Relaxed structures from a DFT study of HfCl4 adsorbed on hydroxylated tetragonal SrTiO3(001), SrO-ended, with 3.3 OH that bridge two Sr and 3.3 lattice OH per nm²

They can include metastable forms and reference structures, such as a clean host or a free molecule. Learned potentials proposed many of the starting structures, and made any amorphous part.

A slab (Cl4H16HfO64Sr24Ti16), relaxed in r2SCAN+rVV10 with the first 52 atoms held:
125
Lattice="11.0046 0 0 0 11.0046 0 0 0 34" pbc="T T F"
H 7.202 3.811 5.001
H 1.052 4.454 5.002
H 1.699 9.312 5
H 6.559 9.95 5.001
O 7.132 3.881 5.954
O 1.125 4.382 5.954
O 1.627 9.383 5.953
O 6.628 9.88 5.954
H 8.071 2.937 6.75
H 2.567 8.441 6.75
H 5.689 10.823 6.749
H 0.185 5.322 6.752
O 5.189 0.32 7.47
O 8.568 2.433 7.471
O 10.689 5.822 7.472
O 3.065 7.939 7.47
Sr 2.659 0.046 7.571
O 10.838 0.168 7.592
O 2.918 2.586 7.591
Sr 0.096 2.71 7.569
Sr 5.461 2.849 7.569
Sr 2.797 5.41 7.571
Sr 8.16 5.549 7.572
O 5.336 5.67 7.591
O 8.421 8.091 7.593
Sr 5.598 8.211 7.57
Sr 10.963 8.352 7.569
Sr 8.299 10.91 7.571
O 6.912 4.096 9.231
O 1.341 4.164 9.23
O 1.41 9.598 9.231
O 6.843 9.667 9.232
Ti 10.989 0.018 9.427
O 6.875 1.38 9.446
Ti 2.769 2.735 9.428
O 9.629 4.127 9.438
Ti 5.487 5.519 9.428
O 1.373 6.882 9.445
Ti 8.273 8.237 9.431
O 4.128 9.629 9.438
Ti 5.491 0.014 9.511
O 1.373 1.379 9.488
Ti 8.268 2.739 9.513
O 4.128 4.127 9.488
Ti 10.993 5.516 9.513
O 6.875 6.882 9.488
Ti 2.765 8.243 9.513
O 9.63 9.63 9.49
O 4.135 1.363 9.721
O 9.615 1.387 9.721
O 4.112 6.889 9.72
O 9.636 6.866 9.723
Sr 10.995 2.703 11.434
O 8.129 2.918 11.418
O 0.174 5.327 11.446
O 5.627 5.3 11.425
Sr 2.799 5.512 11.434
Sr 8.197 5.526 11.43
Sr 5.545 8.237 11.434
Sr 10.983 8.31 11.429
O 2.592 8.385 11.418
O 8.092 8.416 11.403
O 0.205 10.882 11.425
O 5.613 10.892 11.412
Sr 8.269 10.961 11.435
Sr 5.506 2.777 11.459
O 2.575 2.929 11.523
Sr 2.726 11.002 11.46
O 9.638 1.39 13.129
O 4.112 6.867 13.13
O 4.09 1.41 13.236
O 9.651 6.855 13.151
O 6.875 1.373 13.324
O 6.897 6.878 13.279
O 4.138 9.63 13.332
O 9.635 9.608 13.277
Ti 5.489 0.011 13.375
Ti 8.241 2.721 13.373
Ti 2.744 2.761 13.361
O 9.639 4.117 13.448
Ti 0 5.499 13.357
Ti 5.509 5.528 13.43
O 1.384 6.877 13.443
Ti 8.272 8.238 13.386
Ti 2.778 8.264 13.374
Ti 10.98 11.001 13.43
O 1.388 1.405 13.526
O 4.104 4.112 13.525
O 6.91 4.079 13.622
O 1.431 9.605 13.622
O 6.843 9.673 13.582
O 1.356 4.153 13.734
O 10.738 0.03 15.224
O 5.473 5.768 15.225
O 8.383 8.127 15.233
O 5.236 0.275 15.314
O 8.481 2.353 15.35
Sr 10.98 2.625 15.288
Sr 2.879 5.528 15.288
Sr 8.161 5.593 15.282
O 3.148 8.025 15.35
Sr 5.649 8.239 15.337
Sr 10.918 8.35 15.281
Sr 8.268 10.857 15.343
O 10.692 5.821 15.414
Sr 2.632 0.011 15.473
Sr 5.495 2.876 15.475
O 2.836 2.67 15.732
H 8.1 2.936 16.12
H 0.199 5.308 16.07
H 2.567 8.41 16.121
H 5.709 10.8 16.096
O 7.376 3.926 16.869
O 1.581 9.135 16.869
O 6.583 9.919 16.917
O 1.168 4.33 17.05
Hf 2.596 2.909 17.711
Cl 0.844 1.172 17.784
H 7.252 3.859 17.818
Cl 4.326 4.668 17.787
H 1.648 9.261 17.817
H 6.4 10.1 17.841
H 0.826 4.67 17.89
Cl 4.317 1.195 18.155
Cl 1.882 3.62 19.932

A slab (Cl4H16HfO64Sr24Ti16), relaxed in r2SCAN+rVV10 with the first 52 atoms held:
125
Lattice="11.0046 0 0 0 11.0046 0 0 0 34" pbc="T T F"
H 7.202 3.811 5.001
H 1.052 4.454 5.002
H 1.699 9.312 5
H 6.559 9.95 5.001
O 7.132 3.881 5.954
O 1.125 4.382 5.954
O 1.627 9.383 5.953
O 6.628 9.88 5.954
H 8.071 2.937 6.75
H 2.567 8.441 6.75
H 5.689 10.823 6.749
H 0.185 5.322 6.752
O 5.189 0.32 7.47
O 8.568 2.433 7.471
O 10.689 5.822 7.472
O 3.065 7.939 7.47
Sr 2.659 0.046 7.571
O 10.838 0.168 7.592
O 2.918 2.586 7.591
Sr 0.096 2.71 7.569
Sr 5.461 2.849 7.569
Sr 2.797 5.41 7.571
Sr 8.16 5.549 7.572
O 5.336 5.67 7.591
O 8.421 8.091 7.593
Sr 5.598 8.211 7.57
Sr 10.963 8.352 7.569
Sr 8.299 10.91 7.571
O 6.912 4.096 9.231
O 1.341 4.164 9.23
O 1.41 9.598 9.231
O 6.843 9.667 9.232
Ti 10.989 0.018 9.427
O 6.875 1.38 9.446
Ti 2.769 2.735 9.428
O 9.629 4.127 9.438
Ti 5.487 5.519 9.428
O 1.373 6.882 9.445
Ti 8.273 8.237 9.431
O 4.128 9.629 9.438
Ti 5.491 0.014 9.511
O 1.373 1.379 9.488
Ti 8.268 2.739 9.513
O 4.128 4.127 9.488
Ti 10.993 5.516 9.513
O 6.875 6.882 9.488
Ti 2.765 8.243 9.513
O 9.63 9.63 9.49
O 4.135 1.363 9.721
O 9.615 1.387 9.721
O 4.112 6.889 9.72
O 9.636 6.866 9.723
Sr 2.755 0.061 11.444
Sr 5.474 2.799 11.442
O 2.57 2.862 11.434
O 8.131 2.877 11.406
O 5.649 5.34 11.399
O 0.153 5.365 11.416
Sr 2.779 5.441 11.439
Sr 8.21 5.534 11.43
Sr 5.572 8.218 11.423
Sr 10.956 8.252 11.443
O 8.146 8.442 11.419
O 5.589 10.828 11.43
Sr 8.254 10.969 11.445
Sr 0.036 2.753 11.462
O 2.607 8.467 11.455
O 0.162 10.845 11.517
O 4.114 6.919 13.141
O 4.122 1.334 13.191
O 9.623 1.332 13.239
O 9.635 6.882 13.154
O 6.871 1.375 13.314
O 4.122 4.139 13.297
O 9.627 4.126 13.316
O 6.868 6.859 13.267
Ti 0.02 0 13.362
Ti 5.528 0.022 13.361
Ti 8.279 2.78 13.354
Ti 5.482 5.515 13.388
Ti 10.996 5.511 13.373
O 1.355 6.897 13.369
Ti 8.252 8.226 13.444
Ti 2.747 8.252 13.369
O 1.34 1.378 13.504
Ti 2.773 2.742 13.459
O 6.851 9.647 13.536
O 9.656 9.639 13.531
O 6.902 4.09 13.573
O 1.337 4.17 13.634
O 4.121 9.633 13.603
O 1.383 9.641 13.707
O 3.019 2.693 15.249
O 5.364 5.65 15.233
Sr 5.546 8.157 15.24
Sr 8.274 0.033 15.251
O 8.5 2.546 15.294
Sr 5.504 2.874 15.34
Sr 2.838 5.363 15.339
Sr 8.11 5.53 15.332
O 10.63 5.751 15.348
O 8.204 8.016 15.252
Sr 10.936 8.262 15.333
Sr 2.745 0.058 15.389
O 5.648 0.357 15.419
O 2.799 7.831 15.388
Sr 0.112 2.767 15.48
O 10.874 0.19 15.721
H 8.021 3.012 16.092
H 0.188 5.347 16.125
H 3.053 8.45 16.101
H 5.244 10.749 16.099
O 4.323 9.609 16.799
O 7.149 3.861 16.91
O 1.155 4.606 16.892
O 1.235 9.439 17.13
Cl 8.93 9.639 17.739
H 4.285 9.751 17.748
Hf 0.016 10.993 17.736
H 7.373 3.666 17.823
H 1.029 4.432 17.827
Cl 2.01 1.466 17.859
H 1.652 9.027 17.894
Cl 9.714 2.07 18.143
Cl 0.443 10.216 19.99

A slab (Cl4H16HfO64Sr24Ti16), relaxed in r2SCAN+rVV10 with the first 52 atoms held:
125
Lattice="11.0046 0 0 0 11.0046 0 0 0 34" pbc="T T F"
H 7.202 3.811 5.001
H 1.052 4.454 5.002
H 1.699 9.312 5
H 6.559 9.95 5.001
O 7.132 3.881 5.954
O 1.125 4.382 5.954
O 1.627 9.383 5.953
O 6.628 9.88 5.954
H 8.071 2.937 6.75
H 2.567 8.441 6.75
H 5.689 10.823 6.749
H 0.185 5.322 6.752
O 5.189 0.32 7.47
O 8.568 2.433 7.471
O 10.689 5.822 7.472
O 3.065 7.939 7.47
Sr 2.659 0.046 7.571
O 10.838 0.168 7.592
O 2.918 2.586 7.591
Sr 0.096 2.71 7.569
Sr 5.461 2.849 7.569
Sr 2.797 5.41 7.571
Sr 8.16 5.549 7.572
O 5.336 5.67 7.591
O 8.421 8.091 7.593
Sr 5.598 8.211 7.57
Sr 10.963 8.352 7.569
Sr 8.299 10.91 7.571
O 6.912 4.096 9.231
O 1.341 4.164 9.23
O 1.41 9.598 9.231
O 6.843 9.667 9.232
Ti 10.989 0.018 9.427
O 6.875 1.38 9.446
Ti 2.769 2.735 9.428
O 9.629 4.127 9.438
Ti 5.487 5.519 9.428
O 1.373 6.882 9.445
Ti 8.273 8.237 9.431
O 4.128 9.629 9.438
Ti 5.491 0.014 9.511
O 1.373 1.379 9.488
Ti 8.268 2.739 9.513
O 4.128 4.127 9.488
Ti 10.993 5.516 9.513
O 6.875 6.882 9.488
Ti 2.765 8.243 9.513
O 9.63 9.63 9.49
O 4.135 1.363 9.721
O 9.615 1.387 9.721
O 4.112 6.889 9.72
O 9.636 6.866 9.723
Sr 2.689 0.04 11.424
Sr 8.298 0.007 11.44
Sr 0.042 2.726 11.433
Sr 5.474 2.812 11.441
O 2.599 2.908 11.404
O 8.098 2.894 11.416
O 0.124 5.383 11.406
O 5.685 5.399 11.447
Sr 2.778 5.455 11.444
Sr 5.496 8.197 11.441
Sr 0.002 8.292 11.445
O 2.667 8.429 11.428
O 0.118 10.83 11.416
O 5.643 10.798 11.447
Sr 8.217 5.508 11.463
O 8.076 8.398 11.509
O 4.142 1.34 13.144
O 9.627 1.38 13.169
O 4.146 6.929 13.202
O 9.638 6.931 13.239
O 1.384 1.387 13.291
O 4.121 4.119 13.298
O 9.626 4.136 13.307
O 1.397 6.874 13.311
Ti 8.238 8.266 13.35
Ti 0.006 0.028 13.428
Ti 5.5 0 13.367
O 6.903 1.356 13.361
Ti 2.769 2.741 13.398
Ti 8.255 2.756 13.376
Ti 10.967 5.48 13.361
Ti 2.723 8.229 13.356
Ti 5.477 5.503 13.472
O 6.927 6.871 13.55
O 1.404 9.61 13.528
O 9.605 9.627 13.456
O 6.904 4.082 13.647
O 1.339 4.152 13.581
O 4.126 9.635 13.584
O 6.865 9.607 13.68
Sr 2.703 0.08 15.244
O 2.897 2.589 15.239
Sr 8.341 0 15.266
O 0.014 0.173 15.26
O 8.609 2.518 15.347
Sr 0.127 2.697 15.337
Sr 2.721 5.379 15.332
O 5.207 5.548 15.267
O 10.766 5.737 15.285
Sr 10.994 8.272 15.268
O 5.484 0.382 15.372
Sr 5.421 2.865 15.357
O 2.62 7.908 15.423
Sr 5.491 8.147 15.357
Sr 8.093 5.546 15.523
O 8.462 8.262 15.751
H 8.038 2.933 16.108
H 0.218 5.247 16.075
H 3.022 8.501 16.116
H 5.17 10.789 16.088
O 4.001 9.643 16.779
O 7.08 3.699 16.909
O 1.095 4.367 16.892
O 6.691 7.084 17.269
H 4.122 9.631 17.733
H 7.293 3.689 17.845
H 0.854 4.566 17.8
Hf 8.334 8.207 17.786
Cl 7.203 10.438 17.826
H 6.276 6.614 17.999
Cl 10.582 9.322 17.97
Cl 9.543 6.05 18.067
Cl 7.634 8.028 20.093

A slab (Cl4H16HfO64Sr24Ti16), relaxed in r2SCAN+rVV10 with the first 52 atoms held:
125
Lattice="11.0046 0 0 0 11.0046 0 0 0 34" pbc="T T F"
H 7.202 3.811 5.001
H 1.052 4.454 5.002
H 1.699 9.312 5
H 6.559 9.95 5.001
O 7.132 3.881 5.954
O 1.125 4.382 5.954
O 1.627 9.383 5.953
O 6.628 9.88 5.954
H 8.071 2.937 6.75
H 2.567 8.441 6.75
H 5.689 10.823 6.749
H 0.185 5.322 6.752
O 5.189 0.32 7.47
O 8.568 2.433 7.471
O 10.689 5.822 7.472
O 3.065 7.939 7.47
Sr 2.659 0.046 7.571
O 10.838 0.168 7.592
O 2.918 2.586 7.591
Sr 0.096 2.71 7.569
Sr 5.461 2.849 7.569
Sr 2.797 5.41 7.571
Sr 8.16 5.549 7.572
O 5.336 5.67 7.591
O 8.421 8.091 7.593
Sr 5.598 8.211 7.57
Sr 10.963 8.352 7.569
Sr 8.299 10.91 7.571
O 6.912 4.096 9.231
O 1.341 4.164 9.23
O 1.41 9.598 9.231
O 6.843 9.667 9.232
Ti 10.989 0.018 9.427
O 6.875 1.38 9.446
Ti 2.769 2.735 9.428
O 9.629 4.127 9.438
Ti 5.487 5.519 9.428
O 1.373 6.882 9.445
Ti 8.273 8.237 9.431
O 4.128 9.629 9.438
Ti 5.491 0.014 9.511
O 1.373 1.379 9.488
Ti 8.268 2.739 9.513
O 4.128 4.127 9.488
Ti 10.993 5.516 9.513
O 6.875 6.882 9.488
Ti 2.765 8.243 9.513
O 9.63 9.63 9.49
O 4.135 1.363 9.721
O 9.615 1.387 9.721
O 4.112 6.889 9.72
O 9.636 6.866 9.723
Sr 2.708 0.033 11.43
Sr 0.069 2.716 11.424
Sr 5.452 2.749 11.441
O 2.645 2.939 11.418
O 0.088 5.326 11.429
Sr 2.751 5.466 11.445
Sr 8.255 5.563 11.446
Sr 10.976 8.303 11.443
O 2.63 8.381 11.406
O 8.071 8.365 11.435
O 0.148 10.842 11.4
O 5.656 10.869 11.416
Sr 8.279 10.943 11.44
O 8.111 2.964 11.455
O 5.663 5.341 11.516
Sr 5.537 8.256 11.459
O 9.62 1.419 13.142
O 4.137 1.383 13.155
O 4.124 6.836 13.238
O 9.627 6.84 13.19
O 1.369 1.355 13.268
O 1.373 6.876 13.314
O 4.124 9.631 13.314
O 9.623 9.643 13.297
Ti 5.488 0.004 13.372
Ti 10.983 0.015 13.387
O 6.862 1.393 13.369
Ti 2.748 2.724 13.445
Ti 8.243 2.747 13.368
Ti 0.021 5.521 13.362
Ti 5.52 5.504 13.361
Ti 2.771 8.28 13.354
O 1.349 4.144 13.536
O 4.153 4.138 13.531
O 6.845 6.877 13.503
Ti 8.273 8.244 13.46
O 9.624 4.135 13.602
O 1.399 9.591 13.573
O 6.838 9.67 13.633
O 6.886 4.137 13.706
O 10.867 0.147 15.233
Sr 0.043 2.655 15.239
Sr 2.769 5.537 15.248
O 8.519 8.194 15.25
Sr 2.607 0.027 15.332
O 5.128 0.249 15.348
O 2.704 2.515 15.252
Sr 5.432 2.757 15.33
O 3 8.051 15.292
Sr 11.002 8.377 15.34
Sr 8.338 10.868 15.335
O 8.303 2.332 15.389
Sr 8.242 5.559 15.39
O 0.145 5.86 15.418
Sr 5.614 8.269 15.481
O 5.37 5.692 15.72
H 8.563 2.95 16.101
H 10.745 5.249 16.098
H 2.518 8.515 16.09
H 5.692 10.85 16.126
O 9.822 4.107 16.799
O 1.647 9.358 16.909
O 6.66 10.108 16.892
O 6.724 3.932 17.134
Cl 3.407 4.151 17.743
H 9.782 4.247 17.748
Hf 5.509 5.49 17.736
H 1.872 9.163 17.821
H 6.536 9.935 17.828
H 7.143 3.519 17.897
Cl 7.509 6.961 17.861
Cl 4.211 7.579 18.142
Cl 5.926 4.714 19.992
